Relaxed structures from a DFT study of the As vacancy at the Ga core of the 30° Shockley partial in GaAs (F-43m)

They can include metastable forms and reference structures, such as a clean host or a free molecule. Learned potentials proposed many of the starting structures, and made any amorphous part.

The defect in the perfect supercell (As287Ga288, charge -1), relaxed in r2SCAN:
575
Lattice="20.8284 -19.6372 0 20.8284 19.6372 0 0 0 16.0337" pbc="T T T"
As 11.575 -10.64 0
Ga 13.889 -9.823 0
Ga 20.828 -9.826 -0.001
As 13.888 -7.366 0
As 20.83 -7.37 0
Ga 23.145 -6.55 0
Ga 9.26 -6.544 0
Ga 16.202 -6.547 0
As 9.255 -4.088 0
As 16.197 -4.091 0
As 23.126 -4.095 0.005
As 37.029 -4.143 0.001
Ga 4.624 -3.27 0.001
Ga 11.569 -3.269 0
Ga 18.511 -3.273 0.001
Ga 25.435 -3.271 0.009
As 4.624 -0.814 0
As 11.568 -0.813 0
As 18.51 -0.818 0.001
As 25.447 -0.816 0.001
Ga 6.938 0.009 -0.001
Ga 13.882 0.007 0
Ga 20.826 -0.002 0.001
As 6.943 2.465 -0.001
As 13.883 2.463 0
As 20.827 2.452 0.001
As 27.764 2.459 0.001
Ga 16.199 3.279 0.001
Ga 23.142 3.272 0.001
Ga 30.074 3.289 0.009
As 16.202 5.733 0.003
As 23.145 5.726 0.001
As 30.081 5.74 0.005
Ga 18.519 6.544 0.001
Ga 25.458 6.547 0.001
Ga 32.403 6.54 0
As 18.524 8.995 0.002
As 25.46 9.002 0.001
Ga 20.835 9.816 0.003
Ga 27.774 9.821 0.001
As 13.934 12.293 0.001
As 20.838 12.269 0.002
As 27.774 12.276 0.001
Ga 23.147 13.091 0.001
As 23.141 15.546 0.003
Ga 16.251 13.056 0.058
As 33.479 -4.036 1.727
Ga 19.659 -16.377 2.002
As 19.67 -13.919 2.002
As 26.617 -13.903 2.002
Ga 15.043 -13.108 1.999
Ga 21.985 -13.095 2.002
As 15.045 -10.649 2.002
As 21.993 -10.639 2.001
As 28.939 -10.621 1.998
Ga 10.419 -9.821 2.005
Ga 17.358 -9.827 2.002
Ga 24.31 -9.816 1.999
Ga 31.254 -9.784 1.998
As 10.418 -7.364 2.004
As 17.359 -7.37 2.004
As 24.318 -7.361 1.998
As 31.261 -7.335 1.981
Ga 19.673 -6.55 2.004
Ga 12.732 -6.546 2.004
Ga 26.641 -6.541 1.989
Ga 33.575 -6.477 1.961
As 5.783 -4.087 2.006
As 12.726 -4.089 2.005
As 19.665 -4.095 2.007
As 26.621 -4.087 1.996
Ga 8.097 -3.268 2.005
Ga 15.04 -3.27 2.005
Ga 21.979 -3.277 2.01
Ga 28.941 -3.262 1.991
Ga 35.813 -3.313 1.961
As 1.142 -0.823 2
As 8.096 -0.812 2.004
As 15.038 -0.814 2.005
As 21.982 -0.822 2.006
As 28.915 -0.811 2
As 35.85 -0.847 1.981
Ga 3.457 0 2.002
Ga 10.41 0.01 2.003
Ga 17.353 0.003 2.006
Ga 24.297 -0.001 2.006
Ga 31.235 -0.02 1.99
Ga 38.158 -0.024 1.998
As 31.239 2.443 1.996
As 38.176 2.436 1.998
As 3.465 2.455 2.002
As 10.412 2.466 2.002
As 17.354 2.458 2.006
As 24.298 2.454 2.006
Ga 33.56 3.242 1.99
Ga 5.78 3.28 2.003
Ga 12.725 3.29 2.002
Ga 19.671 3.271 2.005
Ga 26.612 3.273 2.006
As 12.728 5.747 2
As 19.674 5.724 2.006
As 26.615 5.728 2.006
As 33.559 5.705 1.998
Ga 21.988 6.544 2.006
Ga 8.103 6.563 2.002
Ga 15.044 6.564 2.005
Ga 28.929 6.55 2.01
As 15.049 9.017 2.004
As 21.992 8.998 2.007
As 28.931 9.004 2.007
Ga 17.373 9.802 2.016
Ga 24.304 9.82 2.006
As 17.399 12.244 2.043
As 24.305 12.274 2.006
Ga 19.694 13.084 2.016
Ga 26.617 13.095 2.005
As 19.66 15.536 2.005
Ga 21.971 16.36 2.006
Ga 32.42 -3.288 3.889
As 20.821 -17.189 4.007
Ga 23.135 -16.366 4.007
As 16.201 -13.92 4.006
As 23.143 -13.911 4.007
Ga 18.514 -13.099 4.006
Ga 25.457 -13.088 4.007
As 11.576 -10.647 4.007
As 18.519 -10.642 4.007
As 25.463 -10.634 4.006
Ga 13.89 -9.826 4.007
Ga 20.834 -9.822 4.006
Ga 27.78 -9.811 4.004
As 13.889 -7.369 4.008
As 20.838 -7.366 4.006
As 27.783 -7.358 4.003
Ga 9.262 -6.545 4.009
Ga 16.203 -6.549 4.009
Ga 23.156 -6.548 4.004
Ga 30.102 -6.542 3.992
As 9.255 -4.088 4.009
As 16.196 -4.092 4.009
As 23.149 -4.093 4.008
As 30.097 -4.088 3.99
As 36.989 -4.093 3.99
Ga 4.619 -3.27 4.01
Ga 11.569 -3.268 4.008
Ga 18.51 -3.275 4.011
Ga 25.469 -3.277 4.007
As 4.619 -0.815 4.007
As 11.566 -0.812 4.008
As 18.51 -0.819 4.009
As 25.456 -0.821 4.009
As 32.4 -0.831 3.991
As 39.326 -0.827 4.005
Ga 6.934 0.006 4.007
Ga 13.881 0.009 4.008
Ga 20.826 -0.004 4.009
Ga 27.77 -0.001 4.009
Ga 34.716 -0.019 3.992
Ga 41.64 -0.008 4.006
As 20.828 2.45 4.008
As 34.713 2.439 4.003
As 6.939 2.461 4.007
As 13.881 2.465 4.007
As 27.772 2.454 4.009
Ga 9.253 3.285 4.007
Ga 16.196 3.283 4.01
Ga 23.142 3.27 4.01
Ga 30.092 3.26 4.007
Ga 37.025 3.259 4.004
As 9.258 5.739 4.007
As 16.198 5.738 4.011
As 23.146 5.724 4.009
As 30.089 5.719 4.008
Ga 18.518 6.539 4.013
Ga 25.46 6.546 4.009
Ga 32.406 6.531 4.005
Ga 11.572 6.566 4.006
As 11.573 9.02 4.005
As 18.525 8.989 4.019
As 25.463 9.001 4.009
Ga 20.835 9.815 4.013
Ga 27.776 9.821 4.011
Ga 13.883 9.854 4
As 13.874 12.311 3.99
As 20.844 12.269 4.019
As 27.777 12.276 4.009
Ga 16.198 13.093 4.01
Ga 23.151 13.092 4.014
As 23.134 15.546 4.011
Ga 18.481 16.355 4
Ga 19.664 -16.372 6.012
As 19.671 -13.915 6.012
As 26.614 -13.905 6.012
Ga 15.045 -13.102 6.012
Ga 21.985 -13.094 6.012
As 15.047 -10.645 6.012
As 21.991 -10.638 6.012
As 28.933 -10.627 6.012
Ga 10.421 -9.826 6.012
Ga 17.361 -9.824 6.012
Ga 24.307 -9.817 6.012
Ga 31.248 -9.8 6.012
As 10.418 -7.368 6.012
As 17.363 -7.368 6.012
As 24.311 -7.363 6.012
As 31.25 -7.348 6.012
Ga 12.731 -6.548 6.012
Ga 19.68 -6.549 6.012
Ga 26.629 -6.544 6.012
Ga 33.566 -6.52 6.013
As 5.783 -4.086 6.013
As 12.725 -4.091 6.012
As 19.673 -4.094 6.012
As 26.632 -4.09 6.012
As 33.526 -4.07 6.015
Ga 8.096 -3.268 6.013
Ga 15.038 -3.271 6.012
Ga 21.99 -3.278 6.012
Ga 28.956 -3.275 6.011
Ga 35.85 -3.291 6.014
As 1.144 -0.821 6.013
As 8.094 -0.812 6.012
As 15.037 -0.814 6.012
As 21.984 -0.823 6.012
As 28.93 -0.821 6.012
As 35.859 -0.831 6.012
Ga 3.459 -0.001 6.013
Ga 10.409 0.009 6.012
Ga 17.352 0.003 6.012
Ga 24.299 -0.004 6.012
Ga 31.253 -0.028 6.012
Ga 38.17 -0.013 6.012
As 31.247 2.435 6.012
As 38.18 2.444 6.012
As 3.465 2.455 6.013
As 10.41 2.464 6.012
As 17.353 2.458 6.012
As 24.301 2.451 6.012
Ga 5.78 3.277 6.012
Ga 12.725 3.287 6.012
Ga 19.671 3.266 6.012
Ga 26.616 3.272 6.012
Ga 33.56 3.256 6.012
As 12.726 5.743 6.012
As 19.677 5.717 6.013
As 26.617 5.727 6.012
As 33.56 5.714 6.012
Ga 21.989 6.542 6.012
Ga 28.934 6.54 6.012
Ga 8.101 6.557 6.012
Ga 15.039 6.57 6.013
As 15.035 9.028 6.013
As 21.995 8.995 6.013
As 28.933 8.997 6.012
Ga 17.357 9.822 6.013
Ga 24.307 9.819 6.013
As 17.356 12.275 6.013
As 24.313 12.273 6.013
Ga 19.669 13.091 6.013
Ga 26.622 13.096 6.013
As 19.644 15.545 6.014
Ga 21.963 16.361 6.013
As 20.821 -17.189 8.018
Ga 23.135 -16.366 8.018
As 16.201 -13.92 8.018
As 23.142 -13.911 8.017
Ga 18.514 -13.099 8.018
Ga 25.457 -13.088 8.018
As 11.576 -10.647 8.018
As 18.519 -10.642 8.018
As 25.463 -10.634 8.018
Ga 13.89 -9.827 8.018
Ga 20.834 -9.822 8.018
Ga 27.78 -9.812 8.021
As 13.889 -7.369 8.017
As 20.838 -7.366 8.018
As 27.783 -7.358 8.021
Ga 9.262 -6.545 8.016
Ga 16.203 -6.549 8.016
Ga 23.156 -6.548 8.02
Ga 30.102 -6.542 8.032
As 9.255 -4.088 8.016
As 16.196 -4.092 8.015
As 23.149 -4.093 8.016
As 30.095 -4.088 8.034
As 36.989 -4.093 8.038
Ga 4.619 -3.27 8.015
Ga 11.569 -3.268 8.017
Ga 18.51 -3.275 8.014
Ga 25.468 -3.277 8.017
As 4.619 -0.815 8.018
As 11.566 -0.812 8.017
As 18.51 -0.819 8.015
As 25.455 -0.821 8.015
As 32.399 -0.83 8.034
As 39.327 -0.827 8.021
Ga 6.934 0.005 8.018
Ga 13.881 0.009 8.017
Ga 20.826 -0.004 8.015
Ga 27.77 -0.001 8.014
Ga 34.716 -0.019 8.032
Ga 41.64 -0.008 8.019
As 20.828 2.45 8.016
As 34.713 2.439 8.021
As 6.939 2.461 8.018
As 13.881 2.465 8.018
As 27.772 2.454 8.015
Ga 9.253 3.284 8.018
Ga 16.196 3.283 8.015
Ga 23.142 3.27 8.015
Ga 30.092 3.26 8.017
Ga 37.025 3.259 8.021
As 9.258 5.739 8.018
As 16.198 5.738 8.014
As 23.146 5.724 8.016
As 30.089 5.719 8.016
Ga 18.519 6.539 8.012
Ga 25.46 6.546 8.015
Ga 32.406 6.531 8.02
Ga 11.572 6.565 8.019
As 11.573 9.019 8.02
As 18.525 8.989 8.007
As 25.463 9.001 8.016
Ga 20.835 9.815 8.013
Ga 27.776 9.822 8.014
Ga 13.883 9.853 8.027
As 13.874 12.311 8.037
As 20.844 12.269 8.007
As 27.777 12.277 8.016
Ga 16.198 13.093 8.017
Ga 23.151 13.091 8.012
As 23.134 15.546 8.014
Ga 18.481 16.355 8.027
Ga 32.417 -3.286 8.137
Ga 19.659 -16.377 10.023
As 19.67 -13.919 10.023
As 26.617 -13.903 10.023
Ga 15.043 -13.108 10.025
Ga 21.985 -13.095 10.023
As 15.045 -10.649 10.023
As 21.993 -10.639 10.023
As 28.939 -10.621 10.027
Ga 10.419 -9.821 10.02
Ga 17.358 -9.827 10.022
Ga 24.31 -9.816 10.026
Ga 31.255 -9.785 10.027
As 10.418 -7.364 10.021
As 17.358 -7.37 10.021
As 24.318 -7.362 10.027
As 31.26 -7.335 10.044
Ga 19.673 -6.55 10.02
Ga 12.732 -6.546 10.02
Ga 26.641 -6.541 10.035
As 5.783 -4.087 10.019
As 12.727 -4.089 10.02
As 19.665 -4.095 10.017
As 26.619 -4.087 10.027
Ga 8.097 -3.268 10.02
Ga 15.041 -3.27 10.02
Ga 21.979 -3.277 10.015
Ga 28.938 -3.261 10.033
As 1.142 -0.823 10.025
As 8.096 -0.812 10.021
As 15.038 -0.814 10.02
As 21.982 -0.822 10.019
As 28.915 -0.811 10.023
As 35.851 -0.846 10.044
Ga 3.457 0 10.023
Ga 10.41 0.01 10.022
Ga 17.354 0.003 10.019
Ga 24.296 -0.001 10.018
Ga 31.234 -0.018 10.034
Ga 38.159 -0.024 10.028
As 31.239 2.445 10.027
As 38.176 2.436 10.027
As 3.465 2.455 10.023
As 10.412 2.466 10.022
As 17.354 2.458 10.018
As 24.297 2.454 10.018
Ga 33.56 3.242 10.035
Ga 5.78 3.28 10.022
Ga 12.726 3.29 10.023
Ga 19.671 3.271 10.019
Ga 26.612 3.273 10.018
As 12.728 5.747 10.025
As 19.674 5.724 10.019
As 26.615 5.729 10.019
As 33.559 5.705 10.027
Ga 21.988 6.544 10.019
Ga 8.103 6.563 10.023
Ga 15.044 6.563 10.02
Ga 28.929 6.55 10.014
As 15.049 9.017 10.022
As 21.992 8.998 10.018
As 28.931 9.005 10.018
Ga 17.373 9.802 10.01
Ga 24.304 9.82 10.019
As 17.4 12.244 9.984
As 24.305 12.274 10.019
Ga 19.694 13.084 10.01
Ga 26.617 13.094 10.02
As 19.66 15.536 10.022
Ga 21.971 16.36 10.02
Ga 33.574 -6.481 10.068
Ga 35.816 -3.311 10.068
As 33.481 -4.038 10.297
As 20.817 -17.196 12.027
Ga 23.132 -16.367 12.028
As 16.197 -13.934 12.03
As 23.144 -13.912 12.027
Ga 18.508 -13.108 12.028
Ga 25.461 -13.083 12.029
As 11.575 -10.64 12.025
As 18.514 -10.649 12.026
As 25.473 -10.63 12.03
Ga 13.889 -9.823 12.025
Ga 20.828 -9.827 12.026
Ga 27.791 -9.797 12.037
As 13.888 -7.366 12.025
As 20.829 -7.37 12.025
As 27.811 -7.347 12.041
Ga 23.145 -6.55 12.025
Ga 9.26 -6.544 12.024
Ga 16.202 -6.547 12.025
As 9.255 -4.088 12.025
As 16.197 -4.091 12.024
As 23.125 -4.095 12.019
As 37.029 -4.143 12.028
Ga 4.624 -3.27 12.024
Ga 11.569 -3.269 12.025
Ga 18.511 -3.273 12.024
Ga 25.434 -3.271 12.015
As 4.624 -0.814 12.025
As 11.568 -0.813 12.025
As 18.51 -0.818 12.024
As 25.447 -0.816 12.023
As 39.316 -0.846 12.031
Ga 6.938 0.009 12.026
Ga 13.882 0.007 12.025
Ga 20.826 -0.002 12.023
Ga 27.763 0.003 12.032
Ga 41.631 -0.014 12.032
As 34.71 2.407 12.041
As 6.943 2.465 12.026
As 13.883 2.463 12.025
As 20.827 2.452 12.024
As 27.764 2.46 12.023
Ga 37.014 3.241 12.037
Ga 9.256 3.291 12.027
Ga 16.199 3.279 12.023
Ga 23.142 3.272 12.024
Ga 30.074 3.29 12.015
As 9.265 5.748 12.027
As 16.202 5.733 12.022
As 23.145 5.726 12.024
As 30.081 5.741 12.019
Ga 18.519 6.544 12.024
Ga 25.459 6.547 12.023
Ga 32.402 6.54 12.025
Ga 11.576 6.578 12.032
As 11.588 9.037 12.031
As 18.524 8.995 12.023
As 25.46 9.002 12.024
Ga 13.903 9.842 12.037
Ga 20.836 9.816 12.023
Ga 27.774 9.821 12.024
As 13.935 12.291 12.027
As 20.839 12.268 12.024
As 27.775 12.276 12.024
Ga 16.252 13.056 11.969
Ga 23.147 13.091 12.025
As 23.141 15.545 12.023
Ga 18.499 16.341 12.037
Ga 30.14 -6.513 12.081
As 30.056 -4.067 12.059
As 32.367 -0.803 12.06
Ga 34.7 -0.066 12.081
Ga 32.324 -3.222 12.61
Ga 19.626 -16.42 14.029
As 19.653 -13.95 14.029
As 26.64 -13.878 14.029
Ga 15.043 -13.1 14.029
Ga 21.97 -13.113 14.029
As 21.981 -10.653 14.029
As 15.045 -10.643 14.029
As 29.005 -10.558 14.029
Ga 10.418 -9.82 14.029
Ga 17.359 -9.825 14.029
Ga 24.297 -9.826 14.029
Ga 31.338 -9.653 14.029
As 10.417 -7.364 14.029
As 17.359 -7.368 14.029
As 24.3 -7.371 14.029
As 31.497 -7.153 14.03
Ga 12.731 -6.545 14.029
Ga 19.673 -6.549 14.029
Ga 26.617 -6.548 14.029
Ga 33.983 -6.095 14.03
As 5.783 -4.088 14.03
As 12.726 -4.089 14.029
As 19.665 -4.093 14.029
As 26.549 -4.094 14.029
Ga 35.589 -3.824 14.032
Ga 8.097 -3.268 14.029
Ga 15.041 -3.27 14.029
Ga 21.979 -3.275 14.029
Ga 28.845 -3.283 14.028
As 35.757 -1.129 14.03
As 1.152 -0.821 14.03
As 8.097 -0.813 14.029
As 15.039 -0.814 14.029
As 21.979 -0.82 14.029
As 28.917 -0.814 14.028
Ga 38.062 -0.147 14.03
Ga 3.465 0.006 14.029
Ga 10.411 0.009 14.029
Ga 17.354 0.003 14.029
Ga 24.294 -0.001 14.029
Ga 31.222 0.077 14.029
As 38.138 2.353 14.03
As 3.476 2.464 14.029
As 10.413 2.465 14.029
As 17.355 2.458 14.029
As 24.297 2.454 14.029
As 31.22 2.511 14.029
Ga 5.793 3.297 14.029
Ga 12.727 3.287 14.029
Ga 19.672 3.271 14.029
Ga 26.611 3.276 14.029
Ga 33.557 3.264 14.029
As 12.733 5.742 14.029
As 19.675 5.724 14.029
As 26.613 5.731 14.029
As 33.558 5.722 14.029
Ga 21.989 6.545 14.029
Ga 28.927 6.55 14.029
Ga 8.133 6.608 14.029
Ga 15.05 6.554 14.029
As 15.061 9.003 14.03
As 21.991 8.998 14.03
As 28.93 9.005 14.029
Ga 17.374 9.824 14.03
Ga 24.304 9.819 14.029
As 17.366 12.269 14.03
As 24.306 12.274 14.03
Ga 19.674 13.078 14.03
Ga 26.617 13.094 14.029
As 19.678 15.532 14.03
Ga 21.984 16.36 14.03
Ga 32.325 -3.224 15.425
As 20.817 -17.196 16.032
Ga 23.132 -16.367 16.03
As 16.197 -13.933 16.029
As 23.144 -13.912 16.031
Ga 18.508 -13.108 16.03
Ga 25.461 -13.083 16.03
As 18.514 -10.649 16.032
As 25.473 -10.63 16.028
Ga 27.791 -9.797 16.021
As 27.811 -7.347 16.017
Ga 30.14 -6.511 15.978
As 30.059 -4.066 15.997
As 32.367 -0.806 15.997
As 39.316 -0.846 16.028
Ga 34.699 -0.066 15.978
Ga 27.764 0.003 16.025
Ga 41.63 -0.014 16.027
As 34.71 2.407 16.017
Ga 37.014 3.242 16.022
Ga 9.256 3.291 16.031
As 9.265 5.748 16.032
Ga 11.576 6.579 16.027
As 11.588 9.037 16.028
Ga 13.903 9.844 16.022
Ga 18.498 16.341 16.023
